Relaxed structures from a DFT study of SiMe3(NHSiMe3) adsorbed on Si0.5Ge0.5(100)-(2×1), with one H on each dimer atom

They can include metastable forms and reference structures, such as a clean host or a free molecule. Learned potentials proposed many of the starting structures, and made any amorphous part.

A slab (C6Ge28H43NSi30), relaxed in r2SCAN+rVV10 with the first 32 atoms held:
108
Lattice="11.0667 0 0 0 11.0667 0 0 0 35" pbc="T T F"
H 3.598 0.842 5.015
H 9.121 0.841 5.006
H 4.704 1.916 5.021
H 10.257 1.954 5.036
H 0.807 3.582 5.037
H 6.372 3.599 5.017
H 1.93 4.685 5.029
H 7.483 4.721 5.046
H 9.133 6.326 5.044
H 3.584 6.371 5
H 4.724 7.489 5.036
H 10.237 7.505 5.044
H 0.831 9.102 5.049
H 6.342 9.119 5.042
H 1.928 10.234 5.017
H 7.467 10.225 5.018
Ge 2.767 0 5.959
Ge 8.3 0 5.959
Si 0 2.767 5.959
Ge 5.533 2.767 5.959
Ge 2.767 5.533 5.959
Si 8.3 5.533 5.959
Si 0 8.3 5.959
Si 5.533 8.3 5.959
Si 1.383 1.383 7.343
Ge 6.917 1.383 7.343
Si 4.15 4.15 7.343
Ge 9.683 4.15 7.343
Si 1.383 6.917 7.343
Si 6.917 6.917 7.343
Ge 4.15 9.683 7.343
Ge 9.683 9.683 7.343
Si 2.724 2.807 8.675
Si 0.051 5.512 8.703
Ge 5.532 5.534 8.721
Ge 2.754 8.277 8.74
Si 8.259 8.303 8.689
Si 5.55 11.046 8.713
Ge 11.064 0.046 8.761
Ge 8.332 2.742 8.786
Ge 4.118 1.383 9.983
Ge 9.668 6.9 9.987
Si 1.366 4.129 10.137
Si 6.932 4.164 10.059
Si 1.398 9.7 10.054
Si 9.716 1.403 10.228
Ge 4.159 6.919 10.223
Ge 6.907 9.668 10.169
Ge 5.534 2.773 11.363
Si 8.281 5.545 11.354
Ge 11.06 8.322 11.364
Si 2.768 11.057 11.354
Si 0.035 2.768 11.583
Ge 2.725 5.492 11.621
Si 5.536 8.307 11.637
Ge 8.341 11.065 11.632
Si 1.459 1.288 12.819
Si 6.989 6.842 12.835
Si 4.083 9.778 12.835
Ge 6.83 1.442 12.933
Ge 4.226 4.075 12.945
Ge 9.628 4.242 12.854
Ge 1.285 6.983 12.942
Si 9.785 9.614 12.9
Si 4.996 0.459 14.109
Ge 3.258 2.176 14.143
Si 6.064 5.083 14.103
Si 10.509 6.058 14.14
Ge 8.794 7.798 14.105
Ge 2.267 8.882 14.124
Si 0.508 10.596 14.07
Ge 7.772 3.329 14.164
H 5.345 0.047 15.502
H 5.715 5.516 15.486
H 10.816 5.662 15.543
H 8.374 8.192 15.529
H 0.161 11.008 15.463
H 2.823 2.498 15.579
H 8.179 2.981 15.605
H 2.679 8.561 15.572
H 3.079 5.389 15.656
H 7.971 6.009 16.633
H 1.874 4.602 16.677
C 2.625 5.394 16.651
H 2.1 6.346 16.774
H 5.312 3.467 16.855
H 4.694 7.25 17.281
H 6.916 8.89 17.372
H 7.674 4.663 17.728
C 7.897 5.732 17.687
C 4.813 3.55 17.825
H 4.125 2.705 17.921
N 5.009 6.499 17.881
Si 3.898 5.175 18.004
H 8.88 5.886 18.14
C 6.981 8.56 18.413
H 5.577 3.434 18.599
Si 6.583 6.74 18.566
H 7.994 8.778 18.76
H 6.287 9.167 18.999
H 2.3 4.337 19.713
C 3.017 5.16 19.655
H 2.471 6.093 19.815
C 6.571 6.217 20.361
H 3.721 5.045 20.483
H 6.335 5.155 20.47
H 7.551 6.377 20.819
H 5.833 6.782 20.935

A slab (C6Ge28H43NSi30), relaxed in r2SCAN+rVV10 with the first 32 atoms held:
108
Lattice="11.0667 0 0 0 11.0667 0 0 0 35" pbc="T T F"
H 3.598 0.842 5.015
H 9.121 0.841 5.006
H 4.704 1.916 5.021
H 10.257 1.954 5.036
H 0.807 3.582 5.037
H 6.372 3.599 5.017
H 1.93 4.685 5.029
H 7.483 4.721 5.046
H 9.133 6.326 5.044
H 3.584 6.371 5
H 4.724 7.489 5.036
H 10.237 7.505 5.044
H 0.831 9.102 5.049
H 6.342 9.119 5.042
H 1.928 10.234 5.017
H 7.467 10.225 5.018
Ge 2.767 0 5.959
Ge 8.3 0 5.959
Si 0 2.767 5.959
Ge 5.533 2.767 5.959
Ge 2.767 5.533 5.959
Si 8.3 5.533 5.959
Si 0 8.3 5.959
Si 5.533 8.3 5.959
Si 1.383 1.383 7.343
Ge 6.917 1.383 7.343
Si 4.15 4.15 7.343
Ge 9.683 4.15 7.343
Si 1.383 6.917 7.343
Si 6.917 6.917 7.343
Ge 4.15 9.683 7.343
Ge 9.683 9.683 7.343
Si 2.724 2.806 8.675
Si 0.05 5.511 8.702
Ge 5.535 5.533 8.722
Ge 2.754 8.278 8.74
Si 8.258 8.303 8.689
Si 5.548 11.048 8.715
Ge 11.063 0.046 8.761
Ge 8.333 2.74 8.786
Ge 4.117 1.384 9.987
Ge 9.665 6.897 9.985
Si 1.364 4.126 10.136
Si 6.937 4.163 10.06
Si 1.395 9.701 10.053
Si 9.713 1.399 10.231
Ge 4.163 6.921 10.22
Ge 6.906 9.669 10.169
Ge 5.539 2.775 11.362
Si 8.285 5.541 11.359
Ge 11.052 8.323 11.358
Si 2.765 11.055 11.356
Si 0.033 2.763 11.585
Ge 2.729 5.492 11.61
Si 5.537 8.309 11.639
Ge 8.338 11.061 11.639
Si 1.456 1.285 12.823
Si 6.992 6.841 12.837
Si 4.081 9.777 12.838
Ge 6.825 1.44 12.938
Ge 4.225 4.077 12.937
Ge 9.629 4.234 12.864
Ge 1.287 6.986 12.922
Si 9.781 9.606 12.907
Si 4.988 0.46 14.114
Ge 3.254 2.184 14.136
Si 6.061 5.086 14.103
Si 10.526 6.054 14.134
Ge 8.798 7.784 14.118
Ge 2.267 8.873 14.123
Si 0.509 10.583 14.069
Ge 7.765 3.329 14.168
H 5.336 0.036 15.502
H 5.722 5.515 15.491
H 10.875 5.674 15.535
H 8.373 8.155 15.548
H 0.156 10.972 15.464
H 2.83 2.562 15.559
H 8.154 2.994 15.614
H 2.663 8.532 15.57
H 0.235 2.568 15.833
H 5.2 3.2 16.486
H 2.47 0.55 16.913
H 10.138 1.792 16.909
C 10.904 2.57 16.852
H 10.405 3.53 17.012
H 1.99 4.352 17.363
H 4.958 1.781 17.504
C 5.186 2.85 17.522
H 4.195 6.012 17.451
C 2.023 0.649 17.905
H 6.197 2.968 17.923
N 2.317 3.595 17.949
H 1.313 10.895 18.035
Si 1.174 2.303 18.133
Si 3.932 3.799 18.542
C 4.329 5.623 18.465
H 2.819 0.505 18.641
H 5.366 5.819 18.75
H 3.682 6.198 19.131
C 0.385 2.314 19.829
H 10.711 1.515 19.924
H 10.947 3.263 20.02
C 4.028 3.171 20.3
H 3.78 2.109 20.367
H 1.127 2.17 20.617
H 5.039 3.291 20.698
H 3.342 3.714 20.954
